Relaxed point defects in Cd15Mg2Al2Si6O32 (P-1)

Each is one defect in a periodic cell, named by the atoms that it adds and removes. Nearby atoms may have rearranged, and its site needn't be the most stable one. Unless it was free, the lattice is the bulk crystal's, which may come from another functional.

One Cd vacancy (Al4Cd29Mg4O64Si12, net moment 1.7 μB), relaxed in r2SCAN:
113
Lattice="6.3157 -0.1888 -8.0543 -0.1902 -10.9257 -0.0898 -4.2525 -11.3588 -16.1886" pbc="T T T"
Cd 0.427 -16.944 -22.276
O -0.061 -20.54 -21.402
Cd 1.814 -13.869 -21.206
Si 1.595 -10.266 -20.967
O -0.231 -15.14 -20.856
O 1.24 -11.818 -20.504
Cd -1.084 -11.459 -20.216
O 0.779 -17.385 -20.047
O 2.162 -9.552 -19.599
Si 0.381 -15.864 -19.515
O 1.816 -15.122 -19.177
Cd 0.036 -19.281 -19.145
O -0.663 -15.91 -18.258
O -0.483 -10.382 -18.319
O 3.551 -12.649 -18.235
Cd 1.556 -11.443 -18.247
O -3.26 -20.333 -17.302
Mg 2.781 -14.426 -17.282
Cd -1.02 -13.79 -17.348
O 1.1 -18.576 -17.144
Si 2.555 -17.821 -16.918
O 1.036 -13.305 -16.901
Al -1.558 -10.264 -16.941
O -3.626 -15.119 -16.818
O 2.127 -16.267 -16.477
Cd -3.717 -12.855 -16.293
O -1.872 -11.907 -16.309
Cd -0.124 -16.798 -16.217
O 1.982 -10.813 -16.099
O -2.385 -17.317 -16.013
Si -2.843 -15.792 -15.532
O -0.991 -9.411 -15.476
O 3.45 -7.539 -15.492
Al 1.506 -12.419 -15.445
O -1.412 -14.987 -15.343
O 3.145 -13.093 -15.263
Mg -2.778 -19.095 -15.103
Cd 1.206 -8.944 -15.126
O 0.367 -17.77 -14.198
O -3.779 -15.791 -14.196
Cd -1.616 -11.203 -14.155
O 0.419 -12.316 -14.09
O -3.639 -9.952 -14.141
Cd 2.642 -5.833 -14.129
O -2.101 -18.509 -13.272
Cd -0.366 -14.312 -13.319
Cd 3.896 -13.653 -13.248
O 2.165 -9.42 -13.167
Si -0.661 -17.785 -12.932
O 1.802 -14.918 -12.864
Si 3.633 -10.108 -12.897
O -2.327 -13.081 -12.816
O -1.064 -16.249 -12.444
O 3.266 -11.657 -12.419
Cd -3.3 -16.716 -12.192
Cd 0.947 -11.243 -12.166
Cd 5.195 -5.769 -12.14
O -1.371 -10.828 -11.914
O 2.959 -6.237 -11.889
O 4.222 -9.404 -11.517
O 0.093 -7.567 -11.469
Si -1.739 -12.378 -11.436
Si 2.555 -4.701 -11.401
O -0.271 -13.066 -11.166
Cd -2.001 -8.832 -11.085
O 3.996 -3.977 -11.06
Cd 2.261 -8.173 -11.014
O -2.819 -17.681 -10.198
Cd -0.748 -16.653 -10.203
O 5.533 -12.534 -10.192
Cd 3.511 -11.282 -10.178
O 1.476 -10.169 -10.243
O 5.674 -6.694 -10.136
O 1.528 -4.716 -10.134
Cd 0.688 -13.541 -9.207
Mg 4.672 -3.39 -9.229
O -1.251 -9.392 -9.07
O 3.307 -7.498 -8.99
O 2.885 -13.074 -8.857
Al 0.389 -10.067 -8.888
O -1.555 -14.947 -8.841
Si 4.739 -6.693 -8.8
O 4.28 -5.169 -8.319
O -0.088 -11.672 -8.234
Cd -2.211 -11.148 -8.139
Cd 2.019 -5.688 -8.116
O 3.766 -10.579 -8.024
Cd 5.611 -9.63 -8.04
O -0.232 -6.218 -7.856
O 5.522 -7.366 -7.515
Al 3.452 -12.222 -7.392
O 0.859 -9.18 -7.432
Si -0.66 -4.664 -7.415
O 0.796 -3.91 -7.189
Mg -0.886 -8.059 -7.051
Cd 2.914 -8.695 -6.985
O 5.154 -2.153 -7.032
Cd 0.339 -11.043 -6.086
O -1.656 -9.836 -6.098
O 2.558 -6.576 -6.075
O -1.601 -4.616 -6.081
O 2.377 -12.104 -6.014
O 0.079 -7.364 -5.156
Cd 1.859 -3.205 -5.188
Si 1.514 -6.621 -4.818
O -0.267 -12.934 -4.734
O 1.116 -5.101 -4.286
O 0.654 -10.667 -3.83
O 2.126 -7.345 -3.477
Si 0.299 -12.22 -3.366
Cd 0.08 -8.616 -3.127
O 1.955 -1.945 -2.931
Cd 1.468 -5.541 -2.056
